Relaxed structures from a DFT study of C at the coincidence interface of Al(111) with Al2-terminated α-Al2O3(0001)

They can include metastable forms and reference structures, such as a clean host or a free molecule. Learned potentials proposed many of the starting structures, and made any amorphous part.

A periodic cell (Al112CO48), relaxed in r2SCAN with the first 32 atoms held:
161
Lattice="8.4746 4.8928 0 -8.4746 4.8928 0 0 0 24.939" pbc="T T T"
Al 4.231 2.443 0.05
Al -0.007 4.89 0.05
Al 8.468 4.89 0.05
Al 4.231 7.336 0.05
O -1.29 0.753 21.197
O -5.527 3.199 21.197
O -2.948 3.177 21.197
O 2.947 3.199 21.197
O -0.02 3.4 21.197
O -7.185 5.623 21.197
O -1.29 5.646 21.197
O 1.29 5.623 21.197
O -4.257 5.847 21.197
O 4.218 5.847 21.197
O -2.948 8.069 21.197
O -0.02 8.293 21.197
Al 1.406 2.443 21.982
Al -2.832 4.89 21.982
Al 5.643 4.89 21.982
Al 1.406 7.336 21.982
Al 4.231 2.443 22.5
Al -0.007 4.89 22.5
Al 8.468 4.89 22.5
Al 4.231 7.336 22.5
Al 1.406 2.443 24.58
Al -2.832 4.89 24.58
Al 5.643 4.89 24.58
Al 1.406 7.336 24.58
Al -1.419 2.443 24.854
Al -5.656 4.89 24.854
Al 2.818 4.89 24.854
Al -1.419 7.336 24.854
Al 2.792 1.63 2.22
Al 0.01 1.654 2.232
Al 1.421 4.05 2.23
Al -4.223 4.101 2.228
Al -1.451 4.08 2.227
Al 4.251 4.099 2.226
Al 7.026 4.073 2.228
Al -2.816 6.493 2.229
Al 0.009 6.543 2.226
Al 2.788 6.522 2.226
Al 5.656 6.5 2.224
Al 1.423 8.942 2.232
Al -5.653 3.266 4.531
Al -2.837 3.26 4.527
Al -0.016 3.256 4.527
Al 2.83 3.266 4.53
Al -7.059 5.705 4.53
Al -4.24 5.708 4.526
Al -1.417 5.702 4.53
Al 1.405 5.694 4.529
Al 4.222 5.709 4.525
Al 7.051 5.713 4.53
Al -2.823 8.148 4.531
Al -0.013 8.143 4.525
Al 0 0.004 6.757
Al -1.426 2.447 6.835
Al 1.421 2.437 6.838
Al 4.246 2.452 6.841
Al -5.648 4.898 6.833
Al -2.827 4.888 6.835
Al -0.005 4.88 6.839
Al 2.822 4.89 6.836
Al 5.646 4.903 6.838
Al -1.412 7.325 6.836
Al 1.401 7.327 6.839
Al 4.224 7.342 6.839
Al -2.876 1.663 9.137
Al -0.007 1.693 9.089
Al -7.009 4.048 9.091
Al -5.602 6.545 9.14
Al -0.01 6.464 9.135
Al -1.476 8.93 9.092
Al -4.235 4.079 9.158
Al -1.425 4.078 9.158
Al 1.417 4.08 9.162
Al 4.222 4.075 9.159
Al -2.833 6.511 9.161
Al 2.821 6.51 9.161
C 8.464 4.888 10.21
Al -0.006 3.249 11.471
Al -2.772 3.279 11.465
Al 2.776 3.284 11.456
Al -4.253 5.65 11.463
Al -7.032 5.724 11.459
Al -1.46 5.748 11.464
Al 1.448 5.732 11.457
Al 4.237 5.657 11.457
Al 7.019 5.727 11.462
Al -0.006 8.11 11.463
Al -2.821 8.152 11.469
Al 2.811 8.162 11.472
Al 4.213 2.434 13.503
Al -0.009 4.912 13.502
Al 8.469 4.891 13.525
Al 4.248 7.331 13.503
Al -1.418 2.465 13.848
Al -5.64 4.878 13.847
Al 2.818 4.892 13.844
Al -1.436 7.329 13.848
O -0.014 1.5 14.788
O 2.927 1.689 14.789
O -4.238 3.937 14.798
O 4.225 3.94 14.787
O -7.176 4.147 14.788
O -1.301 4.149 14.796
O 1.291 4.148 14.788
O -0.008 6.398 14.791
O -2.954 6.587 14.796
O 2.939 6.585 14.788
O 5.537 6.585 14.79
O -1.304 9.026 14.788
Al 1.403 2.447 15.552
Al -2.831 4.891 15.561
Al 5.642 4.886 15.552
Al 1.411 7.339 15.552
Al 4.229 2.443 16.113
Al -0.006 4.893 16.113
Al 8.468 4.891 16.121
Al 4.233 7.336 16.113
O 1.401 0.952 16.929
O 0.116 3.193 16.928
O 2.699 3.187 16.927
O -2.833 3.398 16.931
O 5.64 3.399 16.928
O -4.123 5.638 16.931
O -1.538 5.635 16.931
O 4.354 5.638 16.928
O 6.938 5.632 16.929
O 1.404 5.846 16.928
O 0.117 8.087 16.929
O 2.7 8.079 16.928
Al -1.418 2.444 17.71
Al -5.657 4.89 17.71
Al 2.818 4.89 17.708
Al -1.419 7.337 17.71
Al 1.406 2.444 18.218
Al -2.831 4.89 18.221
Al 5.643 4.89 18.218
Al 1.406 7.336 18.218
O -2.709 1.694 19.062
O -0.125 1.701 19.061
O -1.422 3.936 19.063
O -6.947 4.141 19.062
O -4.362 4.147 19.063
O 1.528 4.141 19.061
O 4.112 4.147 19.061
O -5.661 6.382 19.061
O 2.815 6.382 19.061
O -2.71 6.587 19.062
O -0.124 6.594 19.062
O -1.423 8.829 19.062
Al 4.23 2.443 19.837
Al -0.006 4.89 19.837
Al 8.468 4.89 19.837
Al 4.231 7.336 19.837
Al -1.419 2.444 20.367
Al -5.656 4.89 20.367
Al 2.818 4.89 20.366
Al -1.419 7.336 20.367

A periodic cell (Al112CO48), relaxed in r2SCAN with the first 32 atoms held:
161
Lattice="8.4746 4.8928 0 -8.4746 4.8928 0 0 0 24.939" pbc="T T T"
Al 4.231 2.443 0.05
Al -0.007 4.89 0.05
Al 8.468 4.89 0.05
Al 4.231 7.336 0.05
O -1.29 0.753 21.197
O -5.527 3.199 21.197
O -2.948 3.177 21.197
O 2.947 3.199 21.197
O -0.02 3.4 21.197
O -7.185 5.623 21.197
O -1.29 5.646 21.197
O 1.29 5.623 21.197
O -4.257 5.847 21.197
O 4.218 5.847 21.197
O -2.948 8.069 21.197
O -0.02 8.293 21.197
Al 1.406 2.443 21.982
Al -2.832 4.89 21.982
Al 5.643 4.89 21.982
Al 1.406 7.336 21.982
Al 4.231 2.443 22.5
Al -0.007 4.89 22.5
Al 8.468 4.89 22.5
Al 4.231 7.336 22.5
Al 1.406 2.443 24.58
Al -2.832 4.89 24.58
Al 5.643 4.89 24.58
Al 1.406 7.336 24.58
Al -1.419 2.443 24.854
Al -5.656 4.89 24.854
Al 2.818 4.89 24.854
Al -1.419 7.336 24.854
Al 2.788 1.629 2.229
Al 0.01 1.654 2.23
Al 1.422 4.047 2.229
Al -4.227 4.102 2.229
Al -1.448 4.077 2.228
Al 4.249 4.099 2.232
Al 7.024 4.075 2.229
Al -2.813 6.497 2.231
Al 0.009 6.545 2.23
Al 2.791 6.522 2.232
Al 5.659 6.495 2.232
Al 1.42 8.945 2.235
Al -2.833 3.253 4.534
Al -0.013 3.262 4.532
Al 2.821 3.267 4.535
Al -7.069 5.702 4.534
Al -4.252 5.706 4.529
Al -1.413 5.712 4.539
Al 1.405 5.702 4.541
Al 4.222 5.703 4.532
Al 7.06 5.709 4.538
Al -2.828 8.146 4.532
Al -0.011 8.149 4.539
Al 2.819 8.155 4.55
Al -1.419 2.445 6.838
Al 1.406 2.435 6.84
Al 4.232 2.445 6.839
Al -5.654 4.889 6.84
Al -2.822 4.892 6.842
Al 2.818 4.889 6.841
Al 5.637 4.894 6.84
Al -1.419 7.342 6.841
Al 1.411 7.336 6.829
Al -0.001 4.889 6.854
Al 8.466 4.892 6.855
Al 4.23 7.34 6.854
Al 1.407 4.038 9.132
Al -4.21 4.095 9.131
Al 4.223 4.061 9.147
Al 7.023 4.095 9.133
Al -2.83 1.645 9.164
Al -0.022 1.623 9.162
Al -7.07 4.113 9.155
Al -1.41 4.069 9.164
Al -5.642 6.524 9.151
Al -2.843 6.531 9.153
Al -0.038 6.501 9.157
Al 2.852 6.506 9.155
C 1.403 7.339 10.418
Al 2.805 3.27 11.447
Al 5.657 3.267 11.448
Al -4.24 5.694 11.447
Al -1.452 0.845 11.459
Al 1.449 0.892 11.473
Al -0.015 3.216 11.457
Al -2.785 3.277 11.46
Al -5.609 3.374 11.476
Al 1.479 5.612 11.48
Al 4.276 5.632 11.47
Al -1.511 5.706 11.472
Al -0.128 8.136 11.484
Al 4.229 2.449 13.512
Al -0.009 4.9 13.499
Al 4.223 7.333 13.498
Al -0.003 9.78 13.499
Al -1.42 2.444 13.849
Al -5.65 4.889 13.845
Al 2.811 4.884 13.844
Al -1.422 7.348 13.844
O -0.01 1.498 14.788
O 2.935 1.694 14.791
O -4.245 3.942 14.785
O 4.228 3.942 14.792
O -7.181 4.149 14.785
O -1.304 4.139 14.787
O 1.289 4.143 14.786
O 7.171 4.143 14.788
O -0.015 6.389 14.785
O -2.947 6.592 14.791
O 2.937 6.582 14.784
O 5.529 6.59 14.788
Al 1.405 7.337 15.546
Al 1.405 2.444 15.551
Al -2.832 4.891 15.55
Al 5.642 4.892 15.552
Al 4.231 2.444 16.116
Al -0.009 4.89 16.11
Al 8.467 4.893 16.11
Al 4.232 7.336 16.109
O 1.402 0.953 16.927
O 0.115 3.193 16.927
O 2.698 3.188 16.928
O -2.835 3.398 16.926
O 5.64 3.399 16.929
O -4.123 5.638 16.928
O -1.539 5.633 16.926
O 4.353 5.639 16.927
O 6.936 5.634 16.927
O 1.402 5.845 16.923
O 0.116 8.086 16.924
O 2.699 8.08 16.923
Al -1.419 2.444 17.708
Al -5.657 4.89 17.707
Al 2.818 4.891 17.707
Al -1.419 7.337 17.707
Al 1.406 2.444 18.216
Al -2.832 4.89 18.216
Al 5.643 4.89 18.217
Al 1.406 7.337 18.213
O -2.71 1.694 19.061
O -0.125 1.701 19.061
O -1.424 3.936 19.06
O -6.947 4.14 19.059
O -4.363 4.146 19.06
O 1.527 4.141 19.06
O 4.112 4.147 19.061
O -5.661 6.382 19.061
O 2.814 6.383 19.059
O -2.71 6.587 19.06
O -0.125 6.594 19.059
O -1.422 8.829 19.061
Al 4.231 2.444 19.836
Al -0.007 4.89 19.835
Al 8.468 4.89 19.835
Al 4.231 7.336 19.835
Al -1.419 2.444 20.366
Al -5.656 4.89 20.365
Al 2.819 4.889 20.366
Al -1.42 7.336 20.365

A periodic cell (Al111CO48), relaxed in r2SCAN with the first 32 atoms held:
160
Lattice="8.4746 4.8928 0 -8.4746 4.8928 0 0 0 24.939" pbc="T T T"
Al 4.231 2.443 0.05
Al -0.007 4.89 0.05
Al 8.468 4.89 0.05
Al 4.231 7.336 0.05
O -1.29 0.753 21.197
O -5.527 3.199 21.197
O -2.948 3.177 21.197
O 2.947 3.199 21.197
O -0.02 3.4 21.197
O -7.185 5.623 21.197
O -1.29 5.646 21.197
O 1.29 5.623 21.197
O -4.257 5.847 21.197
O 4.218 5.847 21.197
O -2.948 8.069 21.197
O -0.02 8.293 21.197
Al 1.406 2.443 21.982
Al -2.832 4.89 21.982
Al 5.643 4.89 21.982
Al 1.406 7.336 21.982
Al 4.231 2.443 22.5
Al -0.007 4.89 22.5
Al 8.468 4.89 22.5
Al 4.231 7.336 22.5
Al 1.406 2.443 24.58
Al -2.832 4.89 24.58
Al 5.643 4.89 24.58
Al 1.406 7.336 24.58
Al -1.419 2.443 24.854
Al -5.656 4.89 24.854
Al 2.818 4.89 24.854
Al -1.419 7.336 24.854
Al 2.795 1.619 2.214
Al 0.015 1.651 2.22
Al 1.429 4.043 2.217
Al -4.223 4.097 2.221
Al -1.442 4.07 2.217
Al 4.25 4.095 2.217
Al 7.035 4.069 2.223
Al -2.805 6.493 2.218
Al 0.015 6.544 2.217
Al 2.793 6.518 2.218
Al 5.665 6.494 2.218
Al 1.43 8.938 2.218
Al -5.646 3.265 4.522
Al -2.819 3.253 4.521
Al 0.003 3.255 4.518
Al 2.837 3.258 4.513
Al -7.061 5.696 4.507
Al -4.246 5.701 4.513
Al -1.397 5.702 4.513
Al 1.419 5.7 4.512
Al 4.239 5.706 4.508
Al 7.069 5.702 4.526
Al -2.816 8.133 4.514
Al -0.005 8.143 4.509
Al -4.234 2.444 6.812
Al -1.398 2.441 6.807
Al 1.432 2.436 6.817
Al -5.646 4.883 6.807
Al -2.813 4.883 6.819
Al 0.016 4.887 6.823
Al 2.845 4.883 6.799
Al 5.66 4.873 6.819
Al -4.226 7.327 6.818
Al -1.402 7.322 6.807
Al 1.418 7.332 6.82
Al 0.01 9.766 6.819
Al 0.047 1.589 9.082
Al -4.242 4.074 9.091
Al -1.406 4.091 9.105
Al 1.449 4.082 9.081
Al 4.242 4.057 9.131
Al -5.615 6.505 9.139
Al -2.823 6.528 9.141
Al 0.016 6.501 9.144
Al 2.824 6.514 9.108
Al 5.639 6.509 9.077
Al -1.39 8.927 9.107
Al 1.437 8.948 9.155
Al 0.098 3.224 11.301
Al 7.043 5.678 11.314
Al -2.869 3.245 11.39
Al 2.81 3.27 11.44
Al -6.936 5.661 11.446
Al 4.208 5.678 11.391
Al -1.452 5.764 11.44
Al 5.692 3.31 11.467
Al -4.201 5.618 11.479
Al 1.465 5.684 11.462
Al 0.023 8.105 11.465
Al 2.858 8.094 11.455
C -1.353 2.457 12.355
Al 4.225 2.466 13.513
Al -8.393 4.883 13.527
Al -0.027 4.952 13.522
Al -5.556 4.838 13.916
Al 2.821 4.982 13.913
Al -1.437 7.37 13.872
Al -1.498 2.435 14.212
O 1.257 4.132 14.748
O 0.006 1.479 14.806
O 2.94 1.704 14.775
O -4.23 4.037 14.831
O 4.218 3.953 14.768
O -7.161 4.143 14.773
O -1.302 4.173 14.803
O 7.186 4.161 14.766
O -0.033 6.403 14.785
O 2.839 6.532 14.831
O -2.944 6.62 14.79
O 5.579 6.524 14.887
Al 1.423 2.45 15.559
Al -2.855 4.918 15.589
Al 5.631 4.88 15.589
Al 1.406 7.331 15.564
Al 4.205 7.336 15.833
Al 4.226 2.454 16.12
Al -0.019 4.896 16.137
Al -0.002 9.783 16.141
O 1.414 0.953 16.927
O 0.105 3.186 16.919
O 2.688 3.196 16.914
O -2.823 3.422 16.913
O 5.643 3.397 16.921
O 4.352 5.617 16.925
O -1.54 5.652 16.935
O 0.106 8.087 16.923
O 2.681 8.077 16.905
O 6.964 5.618 16.968
O -4.121 5.676 16.956
O 1.368 5.83 16.955
Al -1.448 2.449 17.708
Al -5.646 4.868 17.688
Al 2.825 4.909 17.69
Al -1.422 7.343 17.719
Al 1.403 2.441 18.224
Al -2.833 4.885 18.216
Al 5.63 4.902 18.216
Al 1.413 7.338 18.209
O -2.711 1.7 19.066
O -0.123 1.704 19.07
O -1.422 3.939 19.066
O -6.95 4.14 19.06
O -4.367 4.148 19.059
O 1.526 4.136 19.064
O 4.111 4.143 19.065
O -5.664 6.385 19.067
O 2.812 6.38 19.062
O -2.708 6.587 19.069
O -0.125 6.601 19.068
O -1.431 8.828 19.067
Al 4.229 2.441 19.831
Al -0.004 4.894 19.831
Al 8.465 4.89 19.829
Al 4.227 7.338 19.821
Al -1.417 2.445 20.361
Al -5.659 4.893 20.353
Al 2.817 4.887 20.354
Al -1.42 7.337 20.363

A periodic cell (Al112O48), relaxed in r2SCAN with the first 32 atoms held:
160
Lattice="8.4746 4.8928 0 -8.4746 4.8928 0 0 0 24.939" pbc="T T T"
Al 4.231 2.443 0.05
Al -0.007 4.89 0.05
Al 8.468 4.89 0.05
Al 4.231 7.336 0.05
O -1.29 0.753 21.197
O -5.527 3.199 21.197
O -2.948 3.177 21.197
O 2.947 3.199 21.197
O -0.02 3.4 21.197
O -7.185 5.623 21.197
O -1.29 5.646 21.197
O 1.29 5.623 21.197
O -4.257 5.847 21.197
O 4.218 5.847 21.197
O -2.948 8.069 21.197
O -0.02 8.293 21.197
Al 1.406 2.443 21.982
Al -2.832 4.89 21.982
Al 5.643 4.89 21.982
Al 1.406 7.336 21.982
Al 4.231 2.443 22.5
Al -0.007 4.89 22.5
Al 8.468 4.89 22.5
Al 4.231 7.336 22.5
Al 1.406 2.443 24.58
Al -2.832 4.89 24.58
Al 5.643 4.89 24.58
Al 1.406 7.336 24.58
Al -1.419 2.443 24.854
Al -5.656 4.89 24.854
Al 2.818 4.89 24.854
Al -1.419 7.336 24.854
Al 2.789 1.628 2.23
Al 0.01 1.653 2.234
Al 1.423 4.05 2.233
Al -4.227 4.099 2.234
Al -1.448 4.075 2.23
Al 4.247 4.099 2.233
Al 7.027 4.075 2.23
Al -2.814 6.496 2.234
Al 0.01 6.546 2.234
Al 2.789 6.521 2.23
Al 5.66 6.496 2.234
Al 1.423 8.942 2.233
Al -1.413 0.818 4.54
Al -5.651 3.265 4.539
Al -2.829 3.255 4.536
Al -0.012 3.259 4.534
Al 2.824 3.265 4.539
Al -7.066 5.702 4.536
Al -4.249 5.706 4.534
Al -1.414 5.711 4.54
Al 1.409 5.702 4.536
Al 4.226 5.706 4.534
Al -2.829 8.148 4.536
Al -0.012 8.152 4.534
Al -0.001 0.001 6.848
Al -4.238 2.448 6.848
Al -1.414 2.446 6.837
Al 1.411 2.444 6.846
Al 4.236 2.448 6.848
Al -5.652 4.893 6.837
Al -2.826 4.89 6.846
Al -0.001 4.894 6.848
Al 2.823 4.893 6.837
Al 5.648 4.891 6.846
Al -1.414 7.339 6.837
Al 1.411 7.337 6.846
Al -2.831 1.635 9.159
Al -0.01 1.625 9.155
Al -7.068 4.081 9.159
Al -4.247 4.072 9.155
Al -1.412 4.075 9.16
Al 1.407 4.081 9.159
Al 4.227 4.072 9.155
Al -5.649 6.522 9.16
Al -2.83 6.527 9.159
Al -0.01 6.518 9.155
Al 2.825 6.522 9.16
Al -1.412 8.968 9.16
Al -1.459 0.842 11.461
Al -0.006 3.213 11.462
Al -5.696 3.288 11.461
Al -2.787 3.283 11.463
Al 2.779 3.288 11.461
Al -7.025 5.729 11.463
Al -4.243 5.66 11.461
Al -1.458 5.735 11.461
Al 1.45 5.729 11.463
Al 4.231 5.66 11.461
Al -0.006 8.107 11.461
Al -2.787 8.175 11.463
Al 4.227 2.447 13.5
Al -0.01 4.893 13.5
Al 8.464 4.894 13.5
Al 4.228 7.34 13.5
Al -1.421 2.443 13.843
Al -5.658 4.89 13.843
Al 2.816 4.89 13.843
Al -1.421 7.337 13.843
O -0.01 1.496 14.786
O 2.934 1.693 14.784
O -4.247 3.943 14.785
O 4.227 3.943 14.785
O -1.303 4.14 14.785
O 1.291 4.144 14.785
O 7.172 4.14 14.784
O -0.01 6.389 14.786
O -2.946 6.591 14.784
O 2.934 6.586 14.784
O 5.528 6.591 14.786
O 1.291 9.037 14.785
Al 1.405 2.445 15.548
Al -2.832 4.891 15.548
Al 5.643 4.891 15.548
Al 1.405 7.337 15.548
Al 4.231 2.444 16.11
Al -0.007 4.891 16.11
Al 8.468 4.891 16.11
Al 4.231 7.337 16.11
O 1.403 0.952 16.925
O 0.115 3.193 16.925
O 2.699 3.187 16.925
O -2.835 3.399 16.925
O 5.64 3.399 16.925
O -4.122 5.639 16.925
O -1.539 5.634 16.925
O 4.353 5.639 16.925
O 6.936 5.634 16.925
O 1.403 5.845 16.925
O 0.115 8.086 16.925
O 2.699 8.08 16.925
Al -1.419 2.444 17.706
Al -5.657 4.891 17.706
Al 2.818 4.89 17.706
Al -1.419 7.337 17.706
Al 1.405 2.444 18.215
Al -2.832 4.89 18.215
Al 5.643 4.89 18.215
Al 1.406 7.336 18.215
O -2.71 1.694 19.06
O -0.125 1.701 19.059
O -1.423 3.936 19.06
O -6.947 4.141 19.06
O -4.362 4.147 19.06
O 1.528 4.14 19.06
O 4.112 4.147 19.06
O -5.66 6.382 19.06
O 2.814 6.382 19.06
O -2.71 6.587 19.06
O -0.125 6.593 19.06
O -1.423 8.829 19.06
Al 4.231 2.443 19.836
Al -0.007 4.89 19.836
Al 8.468 4.89 19.836
Al 4.231 7.336 19.836
Al -1.419 2.443 20.365
Al -5.656 4.89 20.366
Al 2.818 4.89 20.366
Al -1.419 7.336 20.366

A slab (Al112CO48), relaxed in r2SCAN with the first 32 atoms held:
161
Lattice="8.4746 4.8928 0 -8.4746 4.8928 0 0 0 36.12" pbc="T T F"
O -1.29 0.753 14.397
O -5.527 3.199 14.397
O -2.948 3.176 14.397
O 2.947 3.199 14.397
O -0.02 3.4 14.397
O -7.185 5.623 14.397
O -1.29 5.645 14.397
O 1.29 5.623 14.397
O -4.257 5.846 14.397
O 4.218 5.846 14.397
O -2.948 8.069 14.397
O -0.02 8.293 14.397
Al 1.406 2.443 15.181
Al -2.832 4.889 15.181
Al 5.643 4.889 15.181
Al 1.406 7.336 15.181
Al 4.231 2.443 15.699
Al -0.007 4.889 15.699
Al 8.468 4.889 15.699
Al 4.231 7.336 15.699
Al 1.406 2.443 17.78
Al -2.832 4.889 17.78
Al 5.643 4.889 17.78
Al 1.406 7.336 17.78
Al -1.419 2.443 18.053
Al -5.656 4.889 18.053
Al 2.818 4.889 18.053
Al -1.419 7.336 18.053
Al 4.231 2.443 18.189
Al -0.007 4.889 18.189
Al 8.468 4.889 18.189
Al 4.231 7.336 18.189
C -0.195 2.625 5.467
Al 0.991 1.186 5.6
Al 1.058 3.993 5.559
Al -4.184 2.488 6.538
Al -4.091 7.408 6.587
Al -1.14 2.533 7.186
Al -5.787 4.939 7.292
Al 2.738 4.901 7.287
Al -1.407 7.365 7.359
O -2.871 1.735 7.798
O -4.27 3.982 7.899
O 4.255 4 7.862
O 2.949 6.592 7.944
O 2.971 1.72 8.023
O -1.378 4.12 8.002
O 7.102 4.119 8.007
O 0.002 6.48 7.981
O -2.96 6.573 8.01
O 0.063 1.54 8.087
O 1.361 4.099 8.09
O 1.371 8.969 8.079
Al 5.669 4.956 8.698
Al -2.828 4.856 8.764
Al 1.394 7.33 8.791
Al 1.426 2.447 8.86
Al -0.033 4.899 9.063
Al 0 9.768 9.081
Al -4.236 7.308 9.32
Al 4.212 7.351 9.26
O 4.35 5.646 10.05
O 1.43 0.959 10.149
O -2.864 3.38 10.105
O 5.614 3.385 10.129
O -4.129 5.615 10.131
O -1.55 5.635 10.101
O 6.91 5.645 10.082
O 1.41 5.86 10.097
O 0.114 8.1 10.14
O 2.734 8.066 10.146
O 0.125 3.213 10.154
O 2.744 3.189 10.154
Al -1.406 2.442 10.854
Al -5.67 4.881 10.907
Al 2.807 4.903 10.883
Al -1.41 7.335 10.874
Al 1.397 2.44 11.431
Al -2.828 4.892 11.405
Al 5.654 4.888 11.373
Al 1.395 7.336 11.399
O -2.716 1.689 12.247
O -0.132 1.696 12.267
O -1.434 3.933 12.258
O -6.94 4.134 12.27
O 1.533 4.142 12.269
O -4.357 4.15 12.271
O 4.119 4.164 12.256
O -5.659 6.386 12.281
O 2.814 6.379 12.255
O -2.71 6.584 12.263
O -0.126 6.59 12.262
O -1.427 8.829 12.257
Al 4.234 2.453 13.015
Al -0.011 4.886 13.007
Al 4.232 7.335 13.012
Al -0.009 9.777 13.009
Al -1.423 2.439 13.533
Al 2.819 4.891 13.542
Al -1.42 7.335 13.538
Al -5.653 4.892 13.552
Al 2.796 1.626 20.375
Al 0.007 1.657 20.374
Al -4.23 4.103 20.374
Al -1.442 4.072 20.375
Al 1.427 4.059 20.378
Al 4.245 4.103 20.374
Al 7.033 4.072 20.375
Al -2.81 6.505 20.378
Al 0.007 6.549 20.374
Al 2.796 6.519 20.375
Al 5.665 6.505 20.378
Al 1.427 8.952 20.379
Al -1.414 0.819 22.7
Al -5.651 3.266 22.7
Al -2.832 3.251 22.698
Al -0.015 3.262 22.698
Al 2.823 3.266 22.7
Al -7.069 5.697 22.698
Al -4.252 5.708 22.698
Al -1.414 5.712 22.7
Al 1.406 5.697 22.698
Al 4.223 5.708 22.697
Al -2.832 8.143 22.698
Al -0.015 8.155 22.698
Al -1.418 2.445 25.02
Al 1.407 2.444 25.034
Al 4.231 2.444 25.029
Al -5.656 4.892 25.02
Al -2.83 4.891 25.034
Al -0.007 4.891 25.028
Al 2.819 4.892 25.02
Al 5.644 4.891 25.034
Al 8.468 4.891 25.028
Al -1.418 7.338 25.02
Al 1.407 7.337 25.034
Al 4.231 7.337 25.028
Al -2.827 1.634 27.343
Al -0.01 1.63 27.342
Al -7.065 4.08 27.343
Al -4.247 4.077 27.342
Al -1.416 4.072 27.343
Al 1.41 4.08 27.343
Al 4.228 4.077 27.342
Al -5.653 6.518 27.343
Al -2.827 6.526 27.343
Al -0.009 6.523 27.342
Al 2.821 6.518 27.343
Al -1.416 8.965 27.343
Al 1.405 0.817 29.687
Al -2.832 3.264 29.687
Al -0.002 3.261 29.682
Al 2.82 3.257 29.688
Al 5.643 3.264 29.687
Al -4.239 5.708 29.682
Al -1.417 5.704 29.688
Al 1.405 5.71 29.687
Al 4.236 5.708 29.682
Al 7.057 5.704 29.689
Al -0.002 8.154 29.681
Al 2.82 8.15 29.688

A slab (Al112O48), relaxed in r2SCAN with the first 32 atoms held:
160
Lattice="8.4746 4.8928 0 -8.4746 4.8928 0 0 0 36.12" pbc="T T F"
O -1.29 0.753 14.397
O -5.527 3.199 14.397
O -2.948 3.176 14.397
O 2.947 3.199 14.397
O -0.02 3.4 14.397
O -7.185 5.623 14.397
O -1.29 5.645 14.397
O 1.29 5.623 14.397
O -4.257 5.846 14.397
O 4.218 5.846 14.397
O -2.948 8.069 14.397
O -0.02 8.293 14.397
Al 1.406 2.443 15.181
Al -2.832 4.889 15.181
Al 5.643 4.889 15.181
Al 1.406 7.336 15.181
Al 4.231 2.443 15.699
Al -0.007 4.889 15.699
Al 8.468 4.889 15.699
Al 4.231 7.336 15.699
Al 1.406 2.443 17.78
Al -2.832 4.889 17.78
Al 5.643 4.889 17.78
Al 1.406 7.336 17.78
Al -1.419 2.443 18.053
Al -5.656 4.889 18.053
Al 2.818 4.889 18.053
Al -1.419 7.336 18.053
Al 4.231 2.443 18.189
Al -0.007 4.889 18.189
Al 8.468 4.889 18.189
Al 4.231 7.336 18.189
Al 2.797 2.257 5.918
Al 0.338 1.542 5.959
Al -3.193 6.699 5.966
Al 4.083 7.211 6.599
Al -1.477 2.497 7.328
Al 2.824 4.761 7.284
Al -5.694 4.863 7.293
Al -1.301 7.384 7.357
O 0.057 1.591 7.921
O -2.931 6.515 7.917
O 5.491 6.576 7.939
O 2.84 1.707 7.96
O -4.257 3.923 7.978
O -1.416 4.116 8.006
O 1.356 4.1 8.049
O 7.127 4.138 8.005
O 0.043 6.473 8
O 2.921 6.554 7.976
O 1.368 8.97 8.026
O 4.256 4.007 8.06
Al -2.847 4.873 8.807
Al 5.66 4.879 8.781
Al 1.418 7.324 8.804
Al 1.402 2.481 8.862
Al -0.013 4.901 9.025
Al 4.228 2.471 9.13
Al 0.015 9.752 9.09
Al 4.224 7.329 9.309
O 1.389 0.948 10.107
O 0.107 3.194 10.115
O 2.716 3.166 10.146
O -2.856 3.384 10.143
O 5.641 3.38 10.12
O -4.141 5.643 10.076
O -1.551 5.638 10.093
O 4.356 5.658 10.149
O 6.943 5.658 10.068
O 1.413 5.852 10.113
O 0.122 8.101 10.133
O 2.723 8.07 10.149
Al -1.405 2.442 10.885
Al -5.668 4.902 10.883
Al 2.805 4.884 10.881
Al -1.409 7.333 10.869
Al 1.402 2.442 11.421
Al -2.825 4.898 11.409
Al 5.644 4.884 11.402
Al 1.399 7.332 11.407
O -2.701 1.688 12.264
O -0.124 1.701 12.263
O -1.425 3.936 12.261
O -6.942 4.139 12.265
O 1.528 4.137 12.265
O 4.114 4.149 12.266
O -4.356 4.157 12.263
O -5.665 6.377 12.263
O 2.809 6.382 12.273
O -2.712 6.582 12.261
O -0.13 6.594 12.262
O -1.427 8.833 12.26
Al 4.23 2.444 13.01
Al -0.008 4.89 13.009
Al 4.232 7.337 13.013
Al -0.007 9.779 13.009
Al -1.42 2.442 13.545
Al -5.656 4.888 13.544
Al 2.82 4.891 13.543
Al -1.421 7.336 13.539
Al 2.796 1.626 20.375
Al 0.007 1.657 20.374
Al -4.23 4.103 20.375
Al -1.442 4.072 20.375
Al 1.427 4.059 20.379
Al 4.245 4.103 20.374
Al 7.033 4.072 20.375
Al -2.81 6.505 20.379
Al 0.007 6.549 20.374
Al 2.796 6.519 20.375
Al 5.665 6.505 20.379
Al 1.427 8.952 20.379
Al -1.414 0.819 22.7
Al -5.651 3.266 22.7
Al -2.832 3.251 22.698
Al -0.015 3.262 22.698
Al 2.823 3.266 22.7
Al -7.069 5.697 22.698
Al -4.252 5.709 22.698
Al -1.414 5.712 22.7
Al 1.406 5.697 22.698
Al 4.223 5.708 22.698
Al -2.831 8.143 22.698
Al -0.015 8.155 22.698
Al -1.418 2.445 25.02
Al 1.407 2.444 25.034
Al 4.231 2.444 25.029
Al -5.655 4.892 25.02
Al -2.83 4.891 25.034
Al -0.007 4.891 25.029
Al 2.819 4.892 25.02
Al 5.644 4.891 25.034
Al 8.468 4.891 25.029
Al -1.418 7.338 25.02
Al 1.407 7.337 25.034
Al 4.231 7.337 25.029
Al -2.827 1.634 27.343
Al -0.009 1.63 27.342
Al -7.065 4.08 27.343
Al -4.247 4.077 27.342
Al -1.416 4.072 27.343
Al 1.41 4.08 27.343
Al 4.228 4.077 27.342
Al -5.653 6.518 27.343
Al -2.827 6.527 27.343
Al -0.009 6.523 27.342
Al 2.821 6.519 27.343
Al -1.416 8.965 27.343
Al 1.405 0.817 29.687
Al -2.832 3.264 29.687
Al -0.002 3.261 29.682
Al 2.82 3.257 29.689
Al 5.643 3.264 29.687
Al -4.239 5.708 29.682
Al -1.417 5.704 29.689
Al 1.405 5.71 29.687
Al 4.236 5.708 29.682
Al 7.057 5.704 29.689
Al -0.002 8.154 29.682
Al 2.82 8.15 29.689
